Relaxed crystal structures

ZrTiN2 (P4/mmm), relaxed in r2SCAN:
{"group": "P4/mmm", "cell": {"a": 3.141, "c": 4.427}, "sites": [["Zr", "1a", 0, 0, 0], ["Ti", "1d", 0.5, 0.5, 0.5], ["N", "1b", 0, 0, 0.5], ["N", "1c", 0.5, 0.5, 0]]}

Zr4AuIn3 (P4/mmm), relaxed in r2SCAN:
{"group": "P4/mmm", "cell": {"a": 6.255, "c": 4.341}, "sites": [["Zr", "4k", 0.2461, 0.2461, 0.5], ["Au", "1a", 0, 0, 0], ["In", "1c", 0.5, 0.5, 0], ["In", "2f", 0, 0.5, 0]]}
